Relaxed surfaces of Gd4O4Se3 (Amm2)

Miller indices refer to the conventional cell with roughly a = 8.4 Å, b = 3.9 Å, c = 12.7 Å. A slab's termination, or an adsorbate's site, needn't be the most stable one. Unless it was free, the lattice is the bulk crystal's, which may come from another functional.

A (101) slab (12 Gd, 12 O and 9 Se atoms), relaxed in r2SCAN with the first 11 atoms held:
33
Lattice="3.8987 0 0 0 15.1183 0 0 0 25.0946" pbc="T T F"
Se 1.949 8.502 11.172
O 1.949 5 11.3
O 0 12.508 11.377
Gd 0 6.034 11.912
Gd 1.949 13.474 12.092
Se 0 0.71 12.496
Gd 0 10.489 12.489
Gd 1.949 3.108 12.607
O 1.949 11.401 13.094
O 0 4.133 13.287
Se 1.949 7.323 13.923
Se 0 3.183 7.808
O 0 14.707 7.946
O 1.949 7.239 7.995
Gd 1.949 0.554 8.467
Se 1.949 10.64 8.514
Gd 0 8.19 8.613
Gd 1.949 5.254 8.994
Gd 0 12.802 9.125
O 0 6.167 9.659
O 1.949 13.896 9.841
Se 0 2.204 10.152
O 0 10.294 14.755
Se 0 14.006 14.781
O 1.949 2.826 14.884
Gd 1.949 11.316 15.435
Gd 0 3.815 15.5
Gd 1.949 0.907 15.992
Gd 0 8.489 16.047
Se 1.949 6.039 16.292
O 0 1.813 16.575
O 1.949 9.431 16.593
Se 0 13.002 17.037

A (100) slab (16 Gd, 16 O and 12 Se atoms), relaxed in r2SCAN with the first 18 atoms held:
44
Lattice="3.8987 0 0 0 12.6001 0 0 0 32.0894" pbc="T T F"
Se 0 4.439 13.1
Se 1.949 10.739 13.1
O 0 1.053 14.002
O 1.949 7.353 14.002
Gd 1.949 2.254 14.064
Gd 0 8.554 14.064
O 1.949 1.08 16.045
Se 0 3.901 16.045
Gd 1.949 6.285 16.045
O 0 7.38 16.045
Se 1.949 10.201 16.045
Gd 0 12.585 16.045
Gd 1.949 2.254 18.026
Gd 0 8.554 18.026
O 0 1.053 18.087
O 1.949 7.353 18.087
Se 0 4.439 18.989
Se 1.949 10.739 18.989
Se 0 3.998 7.744
O 0 7.404 7.998
Gd 1.949 6.274 8.103
Gd 1.949 2.285 9.681
O 0 1.245 9.81
Gd 0 8.567 9.919
O 1.949 7.445 9.968
Se 0 4.498 10.476
Se 1.949 10.856 10.516
Gd 0 0.274 11.795
O 1.949 1.5 11.875
Gd 1.949 6.406 11.988
O 0 7.675 11.972
Gd 0 0.106 20.101
O 1.949 1.375 20.117
O 0 7.8 20.214
Gd 1.949 6.574 20.295
Se 0 4.556 21.574
Se 1.949 10.798 21.613
O 0 1.145 22.122
Gd 1.949 2.267 22.171
O 1.949 7.545 22.279
Gd 0 8.585 22.409
Gd 0 12.574 23.987
O 1.949 1.104 24.092
Se 1.949 10.298 24.345

A (101) slab (24 Gd, 24 O and 18 Se atoms), relaxed in r2SCAN with the first 24 atoms held:
66
Lattice="7.7973 0 0 0 15.1183 0 0 0 25.8246" pbc="T T F"
Se 1.949 7.323 11.172
Se 5.848 7.323 11.172
Se 0 13.753 11.902
Se 3.899 13.753 11.902
O 0 10.251 12.03
O 3.899 10.251 12.03
O 1.949 2.64 12.107
O 5.848 2.64 12.107
Gd 1.949 11.285 12.642
Gd 5.848 11.285 12.642
Gd 0 3.607 12.822
Gd 3.899 3.607 12.822
Gd 1.949 0.621 13.219
Gd 5.848 0.621 13.219
Se 1.949 5.961 13.226
Se 5.848 5.961 13.226
Gd 0 8.358 13.337
Gd 3.899 8.358 13.337
O 0 1.534 13.824
O 3.899 1.534 13.824
O 1.949 9.384 14.017
O 5.848 9.384 14.017
Se 0 12.574 14.653
Se 3.899 12.574 14.653
Se 0.002 2.05 7.745
Se 5.855 8.428 8.621
O 1.972 4.985 8.738
O 5.825 4.977 8.734
Se 1.94 8.405 8.686
O 3.9 12.423 8.696
O 7.796 12.474 8.706
Gd 3.905 5.95 9.245
Gd 7.791 5.91 9.2
Gd 1.972 13.357 9.321
Gd 5.825 13.363 9.318
Se 3.898 0.707 9.367
Se 0.002 0.658 9.695
Gd 3.906 10.436 9.723
Gd 7.79 10.468 9.718
Gd 5.861 3.045 9.823
Gd 1.935 3.052 9.822
O 1.953 11.402 10.394
O 5.844 11.409 10.398
O 3.9 4.082 10.599
O 7.796 4.106 10.625
O 1.952 0.424 15.48
O 5.845 0.409 15.495
Se 1.947 4.067 15.499
O 3.902 8.084 15.595
O 7.794 8.104 15.609
Gd 0.003 1.435 16.117
Gd 3.896 1.453 16.113
Se 5.85 3.775 16.094
Gd 1.967 9.051 16.229
Gd 5.83 9.075 16.228
Gd 3.917 6.126 16.612
Gd 7.779 6.141 16.6
Gd 1.968 13.739 16.79
Gd 5.829 13.72 16.778
Se 0.007 11.328 16.924
O 1.952 6.999 17.225
O 5.845 7.039 17.244
Se 3.893 11.237 17.181
O 3.906 14.71 17.337
O 7.791 14.686 17.323
Se 1.948 3.125 17.767

A (001) slab (16 Gd, 16 O and 12 Se atoms), relaxed in r2SCAN with the first 14 atoms held:
44
Lattice="7.7973 0 0 0 8.3547 0 0 0 27.9801" pbc="T T F"
Gd 0 1.981 11.805
Gd 3.899 1.981 11.805
Gd 0 6.374 11.805
Gd 3.899 6.374 11.805
Se 1.949 0 13.452
Se 5.848 0 13.452
Se 1.949 2.945 13.99
Se 5.848 2.945 13.99
Se 1.949 5.41 13.99
Se 5.848 5.41 13.99
Gd 0 0 15.836
Gd 3.899 0 15.836
Gd 0 4.177 16.049
Gd 3.899 4.177 16.049
Se 0 2.245 8.147
Se 3.899 6.11 8.147
Gd 1.949 0 9.553
Gd 5.848 0 9.553
Gd 1.949 4.177 9.737
Gd 5.848 4.177 9.737
O 3.899 0.03 10.635
O 0 8.324 10.635
O 2.016 2.054 10.653
O 5.781 2.054 10.653
O 1.883 6.3 10.653
O 5.915 6.3 10.653
O 0 4.2 10.971
O 3.899 4.154 10.971
O 1.949 0 16.871
O 5.848 0 16.871
O 0 2.036 16.87
O 3.899 6.319 16.87
O 3.899 2.059 17.009
O 0 6.296 17.009
O 1.949 4.177 17.34
O 5.848 4.177 17.34
Gd 1.885 1.924 18.092
Gd 5.912 1.924 18.092
Gd 2.013 6.431 18.092
Gd 5.784 6.431 18.092
Se 3.899 0.106 19.659
Se 0 8.249 19.659
Se 0 2.156 20.394
Se 3.899 6.199 20.394

A (102) slab (12 Gd, 12 O and 9 Se atoms), relaxed in r2SCAN with the first 11 atoms held:
33
Lattice="3.8987 0 0 1.9493 10.4638 0 0 0 29.4852" pbc="T T F"
O 3.899 9.851 12.72
Gd 3.899 7.577 13.097
Se 1.949 4.115 13.396
Gd 3.899 0.061 13.716
O 1.949 8.236 13.971
Se 1.949 2.146 14.88
O 3.899 6.59 15.179
Gd 3.899 4.37 15.782
Gd 1.949 7.362 16.101
Se 3.899 9.935 16.224
O 1.949 5.111 16.765
O 1.949 5.513 7.695
Se 3.899 0.852 8.235
Gd 1.949 3.273 8.306
Gd 3.899 6.242 8.541
O 3.899 4.108 9.077
Se 1.949 8.749 9.453
O 1.949 2.691 10.413
Gd 1.949 0.414 10.658
Se 1.949 6.467 10.964
Gd 3.899 3.344 11.255
O 3.899 1.161 11.718
O 3.899 3.261 17.714
Gd 3.899 1.012 18.007
Se 3.899 7.826 18.456
O 1.949 1.613 18.826
Gd 1.949 3.902 18.844
Se 3.899 5.936 20.049
O 1.949 10.454 20.027
Gd 1.949 8.39 20.781
Gd 1.949 0.863 20.934
Se 3.899 3.085 21.236
O 3.899 9.148 21.595
